Relaxed structures: P42/mnm IrO2(110) on I-42m V3S(110)

3 cells of IrO2(110) on 2 of V3S(110), with [1-1-1] along [1-1-1]; the film is strained by +1.2% and −1.0% in the plane and +0.1% along its normal. The learned potential PET-MAD placed the film on the substrate, for up to three pairs of terminations. DFT then relaxed up to 6 Å on each side of the interface, with the rest of the substrate held and the rest of the film rigid, and the same atoms of each slab alone.

The interface (24 Ir, 48 O, 16 S and 48 V atoms), relaxed in r2SCAN+rVV10:
136
Lattice="-2.2606 6.6343 0 -9.0424 0 0 0 0 38.4" pbc="T T F"
V -8.076 6.63 6.964
V -3.554 6.63 6.964
S -8.982 1.863 7.096
S -4.461 1.863 7.096
S -6.718 4.764 7.092
S -2.197 4.764 7.092
V -6.744 2.426 7.264
V -2.222 2.426 7.264
V -9.001 4.202 7.269
V -4.48 4.202 7.269
V -10.123 6.63 8.059
V -5.602 6.63 8.059
V -5.662 1.239 9.303
V -1.141 1.239 9.303
V -7.987 2.585 9.313
V -3.466 2.585 9.313
V -10.249 4.04 9.32
V -5.728 4.04 9.32
V -7.922 5.39 9.304
V -3.401 5.39 9.304
V -10.076 6.633 10.533
V -5.555 6.633 10.533
S -9.027 1.897 11.252
S -4.506 1.897 11.252
S -6.766 4.738 11.257
S -2.244 4.738 11.257
V -6.782 2.373 11.66
V -2.261 2.373 11.66
V -9.042 4.261 11.66
V -4.521 4.261 11.66
V -5.615 0 11.943
V -1.093 0 11.943
V -7.875 0 13.265
V -3.354 0 13.265
V -9.027 2.352 13.564
V -4.524 2.357 13.58
V -6.765 4.269 13.562
V -2.262 4.258 13.57
S -6.776 1.93 14.041
S -2.253 1.912 14.018
S -9.045 4.713 13.992
S -4.507 4.715 14.012
V -7.884 6.632 14.732
V -3.352 6.62 14.729
V -7.803 3.941 15.815
V -3.499 1.146 15.885
V -7.957 1.179 15.932
V -1.041 2.663 15.88
V -3.354 3.918 15.919
V -5.714 5.433 15.907
V -10.282 5.465 15.886
V -5.647 2.619 15.988
V -7.816 6.533 17.345
V -3.301 6.494 17.337
S -2.259 1.945 17.589
S -9.097 4.485 17.559
S -4.617 4.558 17.742
S -6.823 1.857 17.873
V -4.595 2.408 18.447
V -2.358 4.173 18.404
V -9.115 2.173 18.516
V -6.844 4.141 18.515
V -5.493 6.587 18.568
V -10.072 6.538 18.743
O -7.676 5.918 19.418
O -3.387 1.555 19.704
O -10.024 3.63 19.673
O -0.724 1.315 20.307
O -7.449 3.498 20.397
O -5.235 5.715 20.383
Ir -3.227 5.93 20.506
Ir -7.781 1.525 20.673
Ir -5.467 3.697 20.663
O -10.295 6.181 20.682
Ir -8.882 4.803 20.83
Ir -4.451 0.408 20.891
Ir -2.168 2.63 20.896
O -5.84 1.773 21.053
O -3.545 4.03 21.085
O -7.774 5.89 22.048
O -3.32 1.534 22.087
O -10.014 3.722 22.058
O -7.878 1.648 22.748
O -3.36 6.087 22.673
O -5.604 3.85 22.754
Ir -8.983 0.509 23.944
Ir -4.449 4.932 23.943
O -9.835 5.784 23.947
O -5.314 1.357 23.976
Ir -3.331 1.601 23.998
O -1.348 1.852 23.998
Ir -6.713 2.718 23.965
O -3.048 3.576 23.966
Ir -10.103 3.815 23.985
O -8.122 4.059 24.009
Ir -7.848 6.018 23.984
O -5.865 6.272 24.004
O -7.838 1.609 25.179
O -5.578 3.82 25.179
O -3.317 6.031 25.179
O -3.321 1.614 25.923
O -10.103 3.825 25.923
O -7.843 6.037 25.923
Ir -4.449 0.506 27.142
O -0.785 1.365 27.144
Ir -7.839 1.612 27.146
Ir -2.189 2.717 27.142
O -7.567 3.576 27.144
Ir -5.579 3.824 27.146
Ir -8.971 4.928 27.142
O -5.306 5.788 27.144
Ir -3.318 6.035 27.146
O -5.853 1.857 27.155
O -3.592 4.069 27.155
O -10.374 6.28 27.155
O -3.31 1.603 28.34
O -10.092 3.814 28.34
O -7.831 6.026 28.34
O -7.849 1.624 29.091
O -5.588 3.836 29.091
O -3.328 6.047 29.091
Ir -8.984 0.525 30.342
Ir -3.335 1.63 30.257
Ir -6.723 2.736 30.342
Ir -10.116 3.841 30.257
Ir -4.463 4.948 30.342
Ir -7.856 6.053 30.257
O -5.313 1.376 30.386
O -1.357 1.882 30.377
O -3.052 3.588 30.386
O -8.139 4.094 30.377
O -9.834 5.799 30.386
O -5.878 6.305 30.377
O -7.862 1.638 31.489
O -5.601 3.849 31.489
O -3.341 6.061 31.489

The strained slab of P42/mnm IrO2(110) alone (24 Ir and 48 O atoms), relaxed in r2SCAN+rVV10:
72
Lattice="-2.2606 6.6343 0 -9.0424 0 0 0 0 25.6" pbc="T T F"
O -3.34 1.468 6.859
O -10.122 3.68 6.859
O -7.861 5.891 6.859
Ir -4.469 0.361 8.024
O -0.8 1.218 8.014
O -5.877 1.717 8.016
Ir -2.208 2.573 8.025
O -7.582 3.429 8.014
O -3.616 3.929 8.016
Ir -8.99 4.784 8.024
O -5.321 5.64 8.014
O -10.398 6.14 8.016
Ir -7.859 1.467 8.106
Ir -5.599 3.679 8.106
Ir -3.338 5.89 8.106
O -3.338 1.466 9.255
O -10.119 3.678 9.255
O -7.859 5.889 9.255
O -7.86 1.468 10.016
O -5.599 3.679 10.016
O -3.339 5.89 10.016
Ir -8.989 0.36 11.218
O -5.319 1.22 11.205
Ir -3.337 1.467 11.204
O -1.355 1.713 11.207
Ir -6.728 2.571 11.218
O -3.058 3.432 11.205
Ir -10.118 3.678 11.204
O -8.136 3.924 11.207
Ir -4.468 4.783 11.218
O -9.84 5.643 11.205
Ir -7.858 5.889 11.204
O -5.876 6.136 11.207
O -7.856 1.464 12.428
O -5.596 3.675 12.428
O -3.335 5.886 12.428
O -3.339 1.469 13.172
O -10.121 3.68 13.172
O -7.861 5.892 13.172
Ir -4.468 0.361 14.391
O -0.803 1.22 14.393
Ir -7.857 1.467 14.395
O -5.871 1.712 14.405
Ir -2.207 2.572 14.391
O -7.585 3.431 14.393
Ir -5.597 3.679 14.395
O -3.61 3.924 14.405
Ir -8.989 4.784 14.391
O -5.324 5.643 14.393
Ir -3.336 5.89 14.395
O -10.392 6.135 14.405
O -3.328 1.458 15.589
O -10.11 3.67 15.589
O -7.849 5.881 15.589
O -7.867 1.48 16.34
O -5.606 3.691 16.34
O -3.346 5.902 16.34
Ir -3.353 1.485 17.506
Ir -10.134 3.696 17.506
Ir -7.874 5.908 17.506
Ir -9.002 0.38 17.591
O -5.331 1.231 17.635
O -1.375 1.738 17.626
Ir -6.742 2.591 17.591
O -3.07 3.443 17.635
O -8.157 3.949 17.626
Ir -4.481 4.803 17.591
O -9.852 5.654 17.635
O -5.896 6.16 17.626
O -7.88 1.493 18.738
O -5.619 3.705 18.738
O -3.359 5.916 18.738
